Relaxed structures from a DFT study of Al on Ti's site in a stack of amorphous HfO2 between TiN(001) electrodes with 5.2 more O per nm²

They can include metastable forms and reference structures, such as a clean host or a free molecule. Learned potentials proposed many of the starting structures, and made any amorphous part.

A periodic cell (AlHf53N65O118Ti64), relaxed in r2SCAN:
301
Lattice="10.79 0 0 0 10.79 0 0.7237 -0.3621 28.615" pbc="T T T"
Ti 3.457 3.948 0.002
N 2.097 10.223 0.024
Ti 4.33 10.68 0.03
N 3.891 1.92 0.125
Ti 10.087 3.14 0.051
N 9.673 5.219 0.07
N 2.996 6.083 0.105
N 7.199 6.893 0.111
Ti 2.487 8.165 0.06
N 8.853 9.385 0.104
N 6.336 0.269 0.203
N 10.467 1.099 0.218
N 7.979 2.73 0.214
N 1.358 3.551 0.188
N 5.539 4.408 0.177
N 0.515 7.721 0.158
N 4.758 8.58 0.166
Ti 6.382 0.278 2.223
N 8.418 0.668 2.202
Ti 10.458 1.045 2.224
N 1.775 1.496 2.189
Ti 3.899 1.92 2.236
N 5.934 2.328 2.234
Ti 7.966 2.735 2.213
N 10.073 3.159 2.184
Ti 1.374 3.557 2.244
N 3.446 3.99 2.176
Ti 5.533 4.392 2.219
N 7.602 4.818 2.182
Ti 9.663 5.249 2.225
N 0.945 5.645 2.187
Ti 3.016 6.067 2.226
N 5.108 6.488 2.184
Ti 7.205 6.899 2.231
N 9.248 7.312 2.178
Ti 0.489 7.752 2.22
N 2.599 8.156 2.168
Ti 4.709 8.574 2.209
N 6.78 8.983 2.185
Ti 8.868 9.393 2.197
N 0.108 9.806 2.237
Ti 2.128 10.223 2.212
N 4.26 10.635 2.185
Ti 8.426 0.683 4.332
Ti 1.771 1.497 4.322
N 3.856 1.915 4.344
N 8.005 2.744 4.349
Ti 10.082 3.145 4.288
Ti 3.443 3.978 4.303
N 5.52 4.405 4.325
Ti 7.609 4.822 4.321
N 9.669 5.236 4.327
Ti 0.937 5.637 4.316
N 3.023 6.063 4.318
Ti 5.104 6.484 4.337
N 7.184 6.901 4.299
Ti 9.262 7.316 4.339
N 0.532 7.73 4.334
Ti 2.6 8.154 4.328
N 4.684 8.566 4.314
N 8.84 9.398 4.327
N 2.185 10.223 4.33
Ti 4.263 10.643 4.314
N 6.347 0.264 4.351
N 10.493 1.089 4.366
Ti 5.936 2.324 4.397
N 1.368 3.573 4.354
Ti 6.77 8.988 4.35
Ti 10.896 9.823 4.368
N 8.427 0.692 6.414
N 10.087 3.159 6.398
Ti 5.528 4.374 6.428
Ti 3.014 6.022 6.404
N 5.104 6.481 6.442
Ti 7.207 6.908 6.371
N 9.261 7.318 6.437
Ti 0.531 7.715 6.437
Ti 4.654 8.586 6.407
N 6.758 8.985 6.448
Ti 6.373 0.287 6.5
Ti 10.46 1.151 6.549
N 1.767 1.512 6.508
Ti 3.826 1.919 6.456
N 5.929 2.332 6.502
Ti 8.061 2.715 6.509
Ti 1.35 3.557 6.485
N 3.458 3.987 6.454
N 7.6 4.826 6.45
Ti 9.693 5.17 6.475
N 0.949 5.639 6.478
N 2.599 8.136 6.472
Ti 8.847 9.468 6.474
N 10.907 9.823 6.511
Ti 2.177 10.248 6.469
N 4.263 10.637 6.488
N 9.626 5.33 8.44
N 7.202 6.922 8.429
N 3.824 1.914 8.504
N 7.892 2.84 8.469
N 1.535 3.59 8.53
N 5.568 4.402 8.545
N 3.018 6.019 8.485
Ti 5.135 6.485 8.538
N 4.644 8.558 8.509
Ti 6.791 8.954 8.53
N 8.866 9.289 8.453
N 2.206 10.213 8.505
N 6.28 0.252 8.626
N 10.586 1.085 8.585
Ti 5.932 2.339 8.602
Ti 7.672 4.853 8.638
Ti 9.242 7.332 8.614
N 0.526 7.731 8.56
Ti 2.621 8.095 8.605
Ti 0.932 5.532 8.719
Ti 10.822 9.864 8.687
Ti 1.79 1.633 8.808
Ti 4.18 10.614 8.814
Ti 3.494 4.032 8.851
Al 9.224 2.048 9.499
O 5.227 6.311 10.412
O 6.657 8.975 10.408
O 7.647 4.952 10.524
O 0.606 5.693 10.503
O 2.553 7.9 10.514
Ti 6.484 0.269 10.625
O 5.768 2.228 10.649
O 9.298 7.304 10.564
O 11.015 9.789 10.558
O 4.511 0.07 10.662
O 8.34 1.052 10.719
O 2.025 1.424 10.726
O 3.816 3.872 10.676
O 9.699 3.175 10.785
Hf 5.827 4.384 11.331
Hf 0.556 7.787 11.273
Hf 9.568 5.165 11.513
Hf 4.158 7.443 11.675
Hf 3.788 2.003 11.92
Hf 7.916 8.332 11.891
Hf 1.1 0.159 12.073
O 7.09 10.35 12.307
Hf 8.843 2.107 12.461
O 7.224 3.279 12.531
O 10.809 6.454 12.712
O 9.638 8.844 12.67
O 1.538 9.045 12.656
O 5.34 5.955 12.798
O 8.235 6.393 12.794
O 2.853 6.686 12.944
O 10.712 1.416 13.044
O 2.383 3.345 13.017
O 4.816 3.531 13.043
O 4.476 8.884 12.974
O 2.717 0.698 13.133
O 9.85 3.916 13.148
O 5.087 1.085 13.603
O 6.969 8.219 13.711
Hf 3.434 4.998 13.875
Hf 6.011 10.017 13.99
Hf 9.698 7.415 14.141
Hf 0.714 3.275 14.168
O 7.831 1.343 14.283
Hf 2.745 8.598 14.304
Hf 6.338 2.728 14.4
Hf 6.575 6.289 14.465
O 7.306 4.476 14.823
O 1.663 4.926 14.968
O 0.757 7.779 14.958
Hf 3.346 0.931 15.193
O 4.819 5.302 15.299
O 4.349 9.811 15.254
O 1.848 10.134 15.26
O 8.519 6.457 15.549
O 9.228 8.88 15.484
O 1.731 2.1 15.563
O 3.17 7.18 15.659
O 10.147 0.672 15.841
O 4.779 2.404 15.839
O 10.176 3.329 15.832
O 6.841 10.054 15.899
O 6.164 7.391 16.201
Hf 10.969 9.558 16.288
Hf 8.255 0.759 16.449
O 7.389 2.675 16.446
Hf 8.696 4.519 16.401
Hf 1.37 6.483 16.545
Hf 4.55 6.425 17.149
Hf 7.909 8.213 17.07
O 3.564 0.43 17.19
Hf 11.176 2.001 17.162
O 10.478 5.517 17.178
Hf 5.123 9.847 17.297
O 0.626 8.04 17.53
Hf 5.675 2.746 17.676
O 9.026 9.906 17.699
O 0.799 0.064 17.842
O 5.792 4.759 17.837
O 6.447 0.777 17.887
O 2.721 5.812 17.903
O 4.112 8.272 17.893
O 9.372 1.675 18.112
O 8.195 6.668 18.279
O 8.419 4.3 18.354
O 6.575 8.915 18.477
O 1.753 2.222 18.627
Hf 2.65 0.409 19.04
Hf 9.961 5.873 19.111
O 4.52 2.057 19.211
O 10.694 3.926 19.441
O 4.916 6.422 19.402
O 4.572 10.271 19.442
Hf 10.089 10.486 19.405
O 6.826 2.824 19.625
Hf 6.863 5.45 19.609
O 9.657 8.402 19.846
Hf 8.894 2.839 19.857
Hf 6.298 0.659 19.968
Hf 2.902 6.098 20.035
O 0.908 6.545 20.006
O 1.313 9.902 19.976
O 2.937 4.099 20.144
Hf 5.227 8.351 20.202
O 8.327 0.647 20.31
O 10.596 1.503 20.47
Hf 1.281 2.948 20.645
O 8.673 5.058 20.63
O 7.126 7.279 20.554
O 3.054 8.017 20.781
O 2.676 1.33 20.859
Hf 4.455 3.024 21.013
Hf 0.768 8.323 21.087
O 6.425 9.738 21.242
O 5.669 4.629 21.325
Hf 8.465 8.486 21.575
O 10.159 9.896 21.573
O 5.538 1.43 21.729
O 8.91 2.868 21.958
O 0.584 4.314 22.038
O 2.988 5.906 22.143
O 9.851 7.143 22.099
O 5.21 7.411 22.132
Hf 9.585 0.958 22.358
O 3.881 9.99 22.41
O 3.01 2.994 22.542
Hf 9.432 5.001 22.658
Hf 2.73 0.811 22.872
O 8.137 10.309 22.939
O 0.71 1.409 22.979
O 1.399 8.358 23.021
Hf 5.821 -0.16 23.137
Hf 3.478 7.865 23.064
Hf 5.854 5.612 23.153
O 7.717 5.979 23.183
Hf 2.001 4.738 23.473
O 4.242 1.165 24.2
O 6.409 3.769 24.247
O 10.884 5.749 24.18
O 6.84 1.117 24.394
O 9.293 3.888 24.406
O 3.934 4.514 24.398
O 6.566 9.197 24.437
O 9.45 1.179 24.518
O 1.863 -0.037 24.569
O 2.41 6.616 24.613
O 4.961 6.807 24.563
O 9.657 8.844 24.598
O 4.018 9.084 24.685
O 1.215 3.354 24.841
Hf 11.22 7.721 24.776
Hf 4.865 2.836 25.112
Hf 8.296 10.173 25.111
Hf 11.399 1.46 25.221
Hf 7.923 2.626 25.235
Hf 5.579 8.276 25.945
Hf 10.494 4.616 25.954
Hf 3.671 5.785 26.07
Hf 2.955 9.938 26.109
O 1.23 8.84 26.364
O 6.237 2.525 26.56
O 10.178 6.676 26.56
O 10.255 -0.179 26.729
O 8.083 0.984 26.728
O 2.274 1.061 26.739
O 8.483 4.216 26.723
O 1.692 5.25 26.75
O 7.502 8.824 26.717
O 10.637 2.678 26.793
O 4.037 3.793 26.765
O 5.686 6.26 26.79
O 3.59 7.81 26.815
O 4.946 10.152 26.79
Ti 11.359 9.566 28.045
Ti 9.134 0.404 28.207
Ti 6.716 1.916 28.233
Ti 10.009 6.89 28.371
Ti 8.286 4.445 28.515
Ti 7.529 8.618 28.544
Ti 2.458 1.16 28.583
Ti 1.68 5.251 28.59
Ti 5.881 6.132 28.588

A periodic cell (Hf53N65O118Ti65), relaxed in r2SCAN:
301
Lattice="10.79 0 0 0 10.79 0 0.7237 -0.3621 28.615" pbc="T T T"
Ti 3.458 3.943 0.005
N 2.101 10.218 0.021
Ti 4.332 10.676 0.03
N 3.895 1.915 0.124
Ti 10.091 3.135 0.052
N 9.677 5.214 0.07
N 2.999 6.08 0.1
N 7.202 6.888 0.111
Ti 2.493 8.16 0.061
N 8.856 9.38 0.105
N 6.338 0.265 0.205
N 10.469 1.093 0.219
N 7.982 2.725 0.217
N 1.359 3.546 0.187
N 5.543 4.402 0.177
N 0.519 7.717 0.157
N 4.76 8.575 0.162
Ti 6.387 0.273 2.22
N 8.42 0.662 2.203
Ti 10.461 1.038 2.225
N 1.779 1.49 2.187
Ti 3.903 1.916 2.234
N 5.937 2.321 2.236
Ti 7.968 2.729 2.216
N 10.075 3.153 2.185
Ti 1.377 3.551 2.242
N 3.449 3.985 2.173
Ti 5.535 4.386 2.215
N 7.605 4.813 2.183
Ti 9.667 5.245 2.223
N 0.947 5.64 2.184
Ti 3.019 6.06 2.222
N 5.111 6.482 2.181
Ti 7.207 6.892 2.23
N 9.251 7.306 2.176
Ti 0.493 7.747 2.216
N 2.602 8.15 2.165
Ti 4.712 8.568 2.207
N 6.783 8.978 2.184
Ti 8.87 9.387 2.197
N 0.11 9.799 2.234
Ti 2.13 10.217 2.209
N 4.264 10.63 2.186
Ti 8.427 0.674 4.337
Ti 1.774 1.492 4.321
N 3.858 1.909 4.338
N 8.006 2.738 4.347
Ti 10.085 3.14 4.293
Ti 3.445 3.974 4.296
N 5.522 4.399 4.324
Ti 7.61 4.817 4.323
N 9.67 5.229 4.325
Ti 0.937 5.628 4.313
N 3.025 6.056 4.313
Ti 5.107 6.478 4.335
N 7.185 6.895 4.296
Ti 9.262 7.309 4.337
N 0.534 7.722 4.327
Ti 2.605 8.146 4.321
N 4.687 8.558 4.309
Ti 6.771 8.98 4.348
N 8.842 9.39 4.326
N 2.188 10.216 4.322
Ti 4.268 10.634 4.32
N 6.35 0.257 4.351
N 10.496 1.081 4.36
Ti 5.937 2.317 4.402
N 1.37 3.567 4.351
Ti 10.898 9.814 4.369
N 8.428 0.683 6.422
Ti 3.831 1.921 6.442
N 10.089 3.153 6.402
Ti 5.526 4.37 6.434
Ti 3.011 6.012 6.397
N 5.105 6.473 6.437
Ti 7.211 6.902 6.367
N 9.262 7.311 6.438
Ti 0.531 7.703 6.425
Ti 4.659 8.567 6.401
N 6.761 8.977 6.45
Ti 2.178 10.236 6.448
Ti 6.382 0.281 6.509
Ti 10.461 1.139 6.52
N 1.775 1.504 6.499
N 5.928 2.325 6.499
Ti 8.058 2.705 6.481
Ti 1.352 3.55 6.481
N 3.456 3.98 6.451
N 7.6 4.821 6.454
Ti 9.691 5.162 6.471
N 0.948 5.63 6.477
N 2.601 8.125 6.463
Ti 8.85 9.46 6.469
N 10.912 9.807 6.501
N 4.267 10.627 6.496
N 9.623 5.322 8.444
N 7.204 6.915 8.434
N 3.83 1.916 8.501
N 7.87 2.847 8.481
N 1.53 3.583 8.53
N 5.556 4.398 8.544
N 3.014 6.013 8.48
Ti 5.128 6.482 8.526
N 4.642 8.543 8.501
Ti 6.808 8.945 8.533
N 8.863 9.287 8.459
N 2.21 10.196 8.496
N 6.28 0.245 8.633
N 10.637 1.049 8.562
Ti 5.888 2.322 8.595
Ti 7.665 4.889 8.632
Ti 9.246 7.331 8.609
N 0.528 7.723 8.562
Ti 2.618 8.081 8.591
Ti 0.925 5.528 8.719
Ti 10.855 9.823 8.661
Ti 4.175 10.574 8.729
Ti 1.824 1.62 8.786
Ti 3.487 4.035 8.848
Ti 9.232 2.041 9.487
O 5.214 6.301 10.406
O 6.621 8.943 10.417
O 7.644 4.954 10.531
O 0.597 5.702 10.508
O 2.557 7.907 10.506
O 4.488 0.02 10.645
Ti 6.357 0.24 10.629
O 9.298 7.316 10.573
O 11.03 9.79 10.551
O 2.03 1.432 10.724
O 5.728 2.217 10.675
O 3.801 3.883 10.678
O 8.353 1.058 10.778
O 9.734 3.209 10.772
Hf 5.814 4.396 11.328
Hf 0.571 7.799 11.266
Hf 9.556 5.221 11.533
Hf 4.17 7.462 11.656
Hf 3.763 2.045 11.927
Hf 7.914 8.359 11.891
Hf 1.102 0.167 12.064
O 7.065 10.36 12.3
Hf 8.815 2.11 12.533
O 7.212 3.294 12.528
O 10.805 6.478 12.719
O 9.638 8.876 12.672
O 1.548 9.057 12.655
O 5.352 5.984 12.797
O 8.239 6.414 12.799
O 2.851 6.699 12.912
O 10.711 1.431 13.031
O 2.379 3.381 13.02
O 4.476 8.889 12.981
O 2.709 0.723 13.138
O 4.804 3.562 13.056
O 9.843 3.921 13.14
O 5.086 1.1 13.622
O 6.988 8.238 13.72
Hf 3.422 5.045 13.902
Hf 5.996 10.02 13.992
Hf 9.696 7.45 14.145
Hf 0.713 3.284 14.169
O 7.838 1.383 14.281
Hf 2.744 8.6 14.298
Hf 6.31 2.762 14.413
Hf 6.59 6.297 14.458
O 7.334 4.486 14.813
O 1.642 4.935 14.973
O 0.757 7.793 14.963
Hf 3.343 0.938 15.196
O 4.857 5.277 15.298
O 4.337 9.813 15.253
O 1.847 10.139 15.259
O 9.227 8.902 15.497
O 1.724 2.109 15.563
O 8.53 6.474 15.552
O 3.176 7.112 15.591
O 10.139 0.685 15.848
O 10.172 3.341 15.833
O 4.768 2.415 15.853
O 6.831 10.075 15.898
O 6.169 7.393 16.192
Hf 10.973 9.574 16.293
O 7.376 2.687 16.45
Hf 8.699 4.535 16.408
Hf 8.248 0.77 16.468
Hf 1.366 6.49 16.551
Hf 4.554 6.424 17.134
Hf 7.904 8.219 17.075
O 3.561 0.438 17.192
Hf 11.171 2.014 17.168
O 10.48 5.527 17.19
Hf 5.113 9.847 17.297
O 0.639 8.056 17.53
Hf 5.671 2.749 17.688
O 9.011 9.916 17.715
O 0.792 0.076 17.848
O 4.073 8.274 17.817
O 6.45 0.783 17.899
O 5.784 4.763 17.851
O 2.726 5.816 17.895
O 9.365 1.688 18.115
O 8.195 6.673 18.281
O 8.414 4.307 18.359
O 6.554 8.901 18.474
O 1.754 2.229 18.627
Hf 2.648 0.414 19.042
Hf 9.958 5.88 19.125
O 4.518 2.049 19.221
O 10.691 3.93 19.444
O 4.916 6.45 19.39
O 4.567 10.26 19.439
Hf 10.086 10.489 19.413
O 6.819 2.832 19.637
Hf 6.859 5.458 19.614
Hf 8.89 2.845 19.864
O 9.661 8.398 19.851
Hf 6.293 0.663 19.977
Hf 2.908 6.101 20.032
O 0.914 6.547 20.002
O 1.313 9.903 19.977
O 2.941 4.102 20.142
Hf 5.23 8.358 20.231
O 8.324 0.655 20.316
O 10.595 1.507 20.471
Hf 1.283 2.953 20.646
O 8.668 5.061 20.636
O 7.13 7.286 20.564
O 3.057 8.02 20.781
O 2.671 1.331 20.861
Hf 4.457 3.028 21.018
Hf 0.773 8.324 21.088
O 6.428 9.745 21.25
O 5.663 4.642 21.325
Hf 8.473 8.483 21.59
O 10.158 9.897 21.573
O 5.533 1.433 21.738
O 8.911 2.872 21.964
O 0.585 4.316 22.039
O 2.986 5.908 22.141
O 9.86 7.139 22.099
O 5.212 7.414 22.14
Hf 9.585 0.96 22.363
O 3.881 9.99 22.407
O 3.01 2.997 22.54
Hf 9.434 4.999 22.665
Hf 2.731 0.81 22.873
O 8.142 10.309 22.944
O 0.711 1.406 22.981
O 1.401 8.357 23.023
Hf 3.476 7.864 23.071
Hf 5.817 -0.162 23.151
Hf 5.856 5.609 23.163
O 7.72 5.982 23.187
Hf 2.003 4.737 23.475
O 4.242 1.165 24.201
O 6.413 3.768 24.247
O 10.888 5.746 24.182
O 6.839 1.115 24.399
O 9.296 3.886 24.41
O 3.94 4.514 24.396
O 6.574 9.193 24.439
O 9.452 1.179 24.521
O 1.867 -0.041 24.569
O 2.413 6.616 24.614
O 4.962 6.807 24.565
O 9.658 8.838 24.593
O 4.029 9.09 24.682
O 1.219 3.351 24.84
Hf 11.222 7.717 24.782
Hf 4.869 2.835 25.115
Hf 8.302 10.169 25.115
Hf 11.404 1.457 25.224
Hf 7.927 2.623 25.241
Hf 5.585 8.274 25.95
Hf 10.498 4.613 25.958
Hf 3.674 5.783 26.073
Hf 2.959 9.935 26.111
O 1.234 8.837 26.364
O 6.241 2.523 26.561
O 10.181 6.674 26.559
O 10.257 -0.184 26.729
O 8.086 0.981 26.731
O 2.276 1.057 26.738
O 8.486 4.211 26.725
O 1.694 5.248 26.748
O 7.507 8.822 26.719
O 10.64 2.674 26.794
O 4.039 3.79 26.763
O 5.69 6.256 26.787
O 3.594 7.809 26.812
O 4.95 10.15 26.789
Ti 11.363 9.561 28.049
Ti 9.139 0.398 28.21
Ti 6.719 1.911 28.235
Ti 10.011 6.887 28.374
Ti 8.289 4.44 28.518
Ti 7.532 8.612 28.548
Ti 2.462 1.155 28.584
Ti 1.683 5.248 28.59
Ti 5.885 6.128 28.587
